Relaxed structures from a DFT study of Ge on Sn's site in free-standing monolayer 1T-SnSe2

They can include metastable forms and reference structures, such as a clean host or a free molecule. Learned potentials proposed many of the starting structures, and made any amorphous part.

A slab (GeSe72Sn35, charge +1, net moment 1 μB), relaxed in rev-vdW-DF2:
108
Lattice="23.0873 0 0 -11.5437 19.9942 0 0 0 19" pbc="T T F"
Se 21.018 1.055 7.685
Se 17.236 1.12 7.825
Se 3.96 4.512 7.78
Se 1.924 1.094 7.852
Se 9.581 1.104 7.923
Se 13.419 1.103 7.883
Se 7.717 4.454 7.887
Se 11.517 4.46 7.889
Se 15.353 4.478 7.856
Se 19.229 4.466 7.875
Se 5.779 7.822 7.92
Se 9.617 7.806 7.906
Se 13.453 7.811 7.906
Se 17.32 7.777 7.923
Se 11.55 11.156 7.949
Se 7.678 17.746 7.945
Se -0.009 17.753 7.943
Se 3.822 17.754 7.93
Se 5.707 1.083 7.951
Se 0.015 4.378 7.972
Se -1.911 7.745 7.976
Se 1.901 7.746 7.972
Se -3.822 11.092 7.976
Se -0.003 11.089 7.994
Se 3.843 11.109 7.988
Se 15.393 11.139 7.957
Se 7.695 11.153 7.96
Se -5.745 14.429 7.988
Se -1.915 14.412 7.987
Se 1.924 14.417 7.982
Se 5.768 14.428 7.989
Se 9.635 14.473 7.971
Se 13.453 14.518 8.019
Se -7.658 17.733 7.991
Se -3.851 17.741 7.967
Se 11.561 17.829 7.984
Ge 22.986 0.115 8.656
Sn 2.13 3.477 9.284
Sn 19.064 0.007 9.429
Sn 17.23 3.359 9.437
Sn 5.827 3.333 9.484
Sn 9.619 3.341 9.51
Sn 13.428 3.346 9.48
Sn 21.019 3.321 9.493
Sn 3.88 6.726 9.518
Sn 7.71 6.685 9.497
Sn 11.536 6.685 9.501
Sn 15.367 6.687 9.496
Sn 19.219 6.666 9.542
Sn 9.625 10.02 9.538
Sn 13.466 10.013 9.541
Sn -0.016 19.985 9.519
Sn 3.771 19.991 9.486
Sn -0.017 6.663 9.602
Sn -5.765 9.989 9.556
Sn -1.923 9.984 9.597
Sn 1.918 9.995 9.597
Sn 5.784 10.025 9.567
Sn -7.661 13.314 9.589
Sn -3.834 13.307 9.593
Sn 0 13.316 9.596
Sn 3.835 13.326 9.597
Sn 7.694 13.346 9.586
Sn 11.563 13.345 9.585
Sn -5.733 16.631 9.608
Sn -1.915 16.646 9.572
Sn 9.599 16.638 9.563
Sn 1.905 16.653 9.562
Sn 5.727 16.656 9.568
Sn -7.628 19.9 9.624
Sn -3.815 19.966 9.554
Sn -9.518 16.664 9.71
Se 22.663 0.533 11.042
Se 3.696 2.239 11.051
Se 7.675 2.239 11.127
Se 11.519 2.226 11.108
Se 15.361 2.231 11.067
Se 19.096 2.194 11.067
Se 1.939 5.47 11.095
Se 5.763 5.549 11.085
Se 17.283 5.532 11.088
Se 9.611 5.564 11.102
Se 13.452 5.566 11.092
Se 7.698 8.88 11.135
Se 11.541 8.889 11.127
Se 15.377 8.873 11.133
Se 1.912 18.904 11.132
Se 5.709 18.922 11.116
Se -1.926 5.501 11.164
Se -3.846 8.83 11.17
Se -0.001 8.849 11.205
Se 3.865 8.865 11.176
Se -5.746 12.174 11.186
Se -1.916 12.199 11.201
Se 1.926 12.211 11.202
Se 5.781 12.237 11.192
Se 9.622 12.248 11.166
Se 13.466 12.221 11.175
Se -7.634 15.467 11.235
Se -3.82 15.532 11.199
Se 0.005 15.546 11.183
Se 3.831 15.553 11.183
Se 7.691 15.613 11.201
Se 11.518 15.61 11.186
Se -5.677 18.908 11.199
Se -1.885 18.892 11.156
Se -9.268 18.743 11.315
Se 9.343 19.001 11.269

A slab (GeSe72Sn35), relaxed in rev-vdW-DF2:
108
Lattice="23.0873 0 0 -11.5437 19.9942 0 0 0 19" pbc="T T F"
Se 1.822 1.054 7.942
Se 5.746 1.106 7.893
Se 9.613 1.107 7.897
Se 13.477 1.107 7.902
Se 17.342 1.107 7.905
Se 21.262 1.053 7.95
Se -0.003 4.436 7.906
Se 3.829 4.423 7.897
Se 7.691 4.44 7.892
Se 11.545 4.441 7.894
Se 15.398 4.44 7.899
Se 19.256 4.422 7.905
Se -1.922 7.769 7.91
Se 1.92 7.77 7.907
Se 5.764 7.771 7.899
Se 9.619 7.777 7.892
Se 13.471 7.776 7.895
Se 17.323 7.77 7.904
Se -3.846 11.108 7.907
Se -0.001 11.106 7.909
Se 3.846 11.109 7.906
Se 7.696 11.117 7.899
Se 11.544 11.114 7.894
Se 15.392 11.116 7.9
Se -5.775 14.445 7.903
Se -1.925 14.44 7.906
Se 1.926 14.442 7.909
Se 5.775 14.446 7.908
Se 9.628 14.466 7.899
Se 13.458 14.465 7.896
Se -7.703 17.776 7.899
Se -3.853 17.773 7.901
Se 0.001 17.771 7.905
Se 3.855 17.775 7.909
Se 7.702 17.778 7.908
Se 11.542 17.889 7.945
Ge 0.001 -0.002 9.502
Sn 3.813 0 9.496
Sn 7.68 0 9.496
Sn 11.544 0 9.5
Sn 15.407 0.001 9.505
Sn 19.275 0.001 9.509
Sn -1.906 3.301 9.508
Sn 1.905 3.302 9.501
Sn 5.763 3.327 9.489
Sn 9.617 3.33 9.491
Sn 13.47 3.331 9.496
Sn 17.323 3.328 9.5
Sn -3.84 6.651 9.506
Sn 0 6.654 9.51
Sn 3.84 6.651 9.501
Sn 7.693 6.663 9.491
Sn 11.544 6.665 9.491
Sn 15.395 6.663 9.497
Sn -5.772 9.997 9.502
Sn -1.924 9.994 9.509
Sn 1.924 9.993 9.508
Sn 5.772 9.997 9.5
Sn 9.62 10.001 9.492
Sn 13.468 10.001 9.493
Sn -7.703 13.343 9.499
Sn -3.851 13.331 9.506
Sn 0 13.33 9.508
Sn 3.851 13.331 9.508
Sn 7.704 13.343 9.502
Sn 11.543 13.339 9.492
Sn -9.637 16.691 9.499
Sn -5.78 16.668 9.503
Sn -1.927 16.664 9.504
Sn 1.927 16.664 9.508
Sn 5.78 16.667 9.511
Sn 9.635 16.693 9.505
Se 0.003 2.105 11.061
Se 3.843 2.216 11.095
Se 7.689 2.22 11.091
Se 11.542 2.223 11.094
Se 15.396 2.222 11.1
Se 19.246 2.218 11.106
Se -1.914 5.531 11.108
Se 1.916 5.529 11.104
Se 5.769 5.548 11.092
Se 17.318 5.55 11.1
Se 9.618 5.553 11.09
Se 13.467 5.554 11.094
Se -3.848 8.879 11.105
Se 0 8.88 11.108
Se 3.848 8.878 11.101
Se 7.697 8.885 11.093
Se 11.543 8.888 11.092
Se 15.389 8.887 11.096
Se -5.779 12.225 11.101
Se -1.926 12.219 11.107
Se 1.925 12.218 11.107
Se 5.778 12.223 11.102
Se 9.623 12.224 11.094
Se 13.465 12.225 11.093
Se -7.711 15.572 11.1
Se -3.854 15.555 11.103
Se -0.002 15.554 11.106
Se 3.853 15.554 11.108
Se 7.711 15.57 11.106
Se 11.545 15.559 11.097
Se -9.716 18.941 11.057
Se -5.797 18.887 11.099
Se -1.933 18.887 11.098
Se 1.93 18.887 11.103
Se 5.797 18.887 11.108
Se 9.721 18.94 11.063

A slab (GeSe72Sn35, charge -1, net moment 1 μB), relaxed in rev-vdW-DF2:
108
Lattice="23.0873 0 0 -11.5437 19.9942 0 0 0 19" pbc="T T F"
Se 1.847 1.066 7.932
Se 5.736 1.112 7.9
Se 9.621 1.114 7.903
Se 13.465 1.114 7.901
Se 17.35 1.111 7.896
Se 21.238 1.066 7.929
Se 0.001 4.436 7.898
Se 3.832 4.412 7.901
Se 7.692 4.441 7.904
Se 11.543 4.435 7.905
Se 15.394 4.441 7.9
Se 19.256 4.412 7.896
Se -1.913 7.775 7.9
Se 1.914 7.775 7.902
Se 5.776 7.776 7.904
Se 9.612 7.78 7.906
Se 13.474 7.78 7.905
Se 17.311 7.776 7.902
Se -3.85 11.107 7.902
Se 0 11.096 7.899
Se 3.85 11.106 7.903
Se 7.698 11.104 7.904
Se 11.543 11.112 7.903
Se 15.389 11.105 7.903
Se -5.767 14.45 7.901
Se -1.934 14.446 7.899
Se 1.935 14.446 7.899
Se 5.767 14.449 7.901
Se 9.638 14.469 7.9
Se 13.449 14.47 7.9
Se -7.703 17.777 7.901
Se -3.854 17.764 7.901
Se 0 17.775 7.901
Se 3.854 17.763 7.899
Se 7.703 17.775 7.899
Se 11.543 17.859 7.932
Sn 3.806 0 9.501
Sn 7.677 0 9.501
Sn 11.544 0 9.5
Sn 15.411 0 9.498
Sn 19.282 0 9.497
Sn -1.903 3.295 9.496
Sn 1.902 3.297 9.5
Sn 5.76 3.326 9.499
Sn 9.616 3.33 9.502
Sn 13.472 3.33 9.501
Sn 17.327 3.326 9.495
Sn -3.838 6.648 9.498
Sn 3.838 6.648 9.502
Sn 0 6.651 9.503
Sn 7.691 6.662 9.503
Sn 11.544 6.665 9.506
Sn 15.396 6.662 9.501
Sn -5.772 9.997 9.501
Sn -1.924 9.992 9.5
Sn 1.924 9.992 9.501
Sn 5.772 9.997 9.502
Sn 9.619 10.002 9.503
Sn 13.468 10.002 9.502
Sn -7.705 13.346 9.501
Sn -3.852 13.332 9.5
Sn 0 13.329 9.496
Sn 3.852 13.332 9.5
Sn 7.705 13.346 9.501
Sn 11.543 13.342 9.499
Sn -9.641 16.697 9.5
Sn -5.783 16.669 9.503
Sn -1.928 16.664 9.5
Sn 1.928 16.665 9.499
Sn 5.783 16.668 9.502
Sn 9.639 16.698 9.501
Ge -11.544 19.991 9.499
Se -0.001 2.134 11.065
Se 3.84 2.218 11.101
Se 7.69 2.23 11.101
Se 11.544 2.219 11.1
Se 15.398 2.231 11.098
Se 19.246 2.217 11.097
Se -1.906 5.522 11.099
Se 1.905 5.524 11.102
Se 5.776 5.544 11.102
Se 9.609 5.547 11.104
Se 13.479 5.547 11.102
Se 17.311 5.543 11.098
Se -3.846 8.888 11.098
Se -0.001 8.881 11.099
Se 3.846 8.889 11.1
Se 7.694 8.888 11.102
Se 11.544 8.898 11.104
Se 15.394 8.887 11.1
Se -5.768 12.219 11.099
Se -1.931 12.214 11.097
Se 1.931 12.214 11.098
Se 5.768 12.219 11.1
Se 9.63 12.22 11.101
Se 13.457 12.22 11.101
Se -7.713 15.583 11.102
Se -3.852 15.553 11.099
Se 0 15.56 11.097
Se 3.852 15.554 11.098
Se 7.711 15.582 11.102
Se 11.544 15.559 11.101
Se -9.697 18.927 11.068
Se -5.808 18.882 11.102
Se -1.922 18.88 11.099
Se 1.924 18.881 11.097
Se 5.808 18.883 11.099
Se 9.694 18.928 11.068

A slab (GeSe72Sn35, charge -2), relaxed in rev-vdW-DF2:
108
Lattice="23.0873 0 0 -11.5437 19.9942 0 0 0 19" pbc="T T F"
Se 1.878 1.085 7.922
Se 5.726 1.112 7.899
Se 9.63 1.114 7.898
Se 13.455 1.114 7.897
Se 17.36 1.113 7.896
Se 21.209 1.086 7.919
Se 0 4.439 7.899
Se 3.827 4.404 7.899
Se 7.691 4.439 7.894
Se 11.544 4.422 7.892
Se 15.397 4.44 7.893
Se 19.261 4.404 7.897
Se -1.902 7.786 7.903
Se 1.902 7.786 7.904
Se 5.78 7.782 7.898
Se 9.603 7.784 7.891
Se 13.486 7.786 7.892
Se 17.308 7.785 7.898
Se -3.848 11.11 7.907
Se -0.001 11.091 7.91
Se 3.846 11.108 7.907
Se 7.693 11.096 7.896
Se 11.545 11.114 7.892
Se 15.395 11.099 7.898
Se -5.752 14.456 7.902
Se -1.941 14.451 7.909
Se 1.938 14.45 7.908
Se 5.751 14.455 7.9
Se 9.644 14.479 7.894
Se 13.446 14.481 7.896
Se -3.851 17.75 7.903
Se 3.849 17.75 7.9
Se -7.7 17.777 7.899
Se -0.002 17.773 7.906
Se 7.7 17.777 7.895
Se 11.544 17.828 7.919
Ge -0.001 0.002 9.499
Sn 3.801 0.001 9.501
Sn 7.673 0.001 9.5
Sn 11.543 0.001 9.499
Sn 15.414 0 9.498
Sn 19.287 0.001 9.497
Sn -1.9 3.291 9.499
Sn 1.901 3.293 9.5
Sn 5.758 3.325 9.496
Sn 9.614 3.329 9.492
Sn 13.473 3.329 9.491
Sn 17.33 3.324 9.494
Sn -3.837 6.646 9.5
Sn 0 6.65 9.506
Sn 3.837 6.647 9.501
Sn 7.69 6.662 9.492
Sn 11.544 6.665 9.49
Sn 15.397 6.662 9.492
Sn -5.772 9.998 9.5
Sn -1.925 9.992 9.509
Sn 1.924 9.992 9.509
Sn 5.772 9.997 9.5
Sn 9.62 10.004 9.49
Sn 13.468 10.004 9.491
Sn -7.707 13.35 9.499
Sn -3.854 13.333 9.508
Sn -0.001 13.33 9.51
Sn 3.853 13.333 9.507
Sn 7.707 13.349 9.497
Sn 11.544 13.346 9.492
Sn -9.644 16.705 9.499
Sn -5.786 16.671 9.505
Sn -1.93 16.666 9.508
Sn 1.929 16.666 9.507
Sn 5.786 16.67 9.502
Sn 9.644 16.703 9.496
Se 0 2.168 11.078
Se 3.843 2.219 11.102
Se 7.694 2.245 11.098
Se 11.543 2.223 11.093
Se 15.393 2.246 11.096
Se 19.243 2.219 11.099
Se -1.901 5.515 11.102
Se 1.9 5.516 11.104
Se 5.792 5.54 11.098
Se 9.605 5.544 11.091
Se 13.483 5.544 11.091
Se 17.295 5.54 11.097
Se -3.853 8.897 11.102
Se -0.001 8.881 11.108
Se 3.851 8.898 11.103
Se 7.698 8.885 11.093
Se 11.544 8.904 11.09
Se 15.39 8.886 11.093
Se -5.765 12.212 11.101
Se -1.943 12.21 11.108
Se 1.94 12.21 11.109
Se 5.765 12.212 11.101
Se 9.643 12.21 11.095
Se 13.446 12.21 11.096
Se -7.717 15.591 11.101
Se -3.854 15.555 11.106
Se -0.001 15.573 11.108
Se 3.853 15.557 11.105
Se 7.719 15.592 11.099
Se 11.545 15.557 11.098
Se -9.665 18.911 11.079
Se -5.816 18.882 11.103
Se -1.914 18.882 11.102
Se 1.913 18.883 11.101
Se 5.818 18.884 11.1
Se 9.667 18.912 11.076
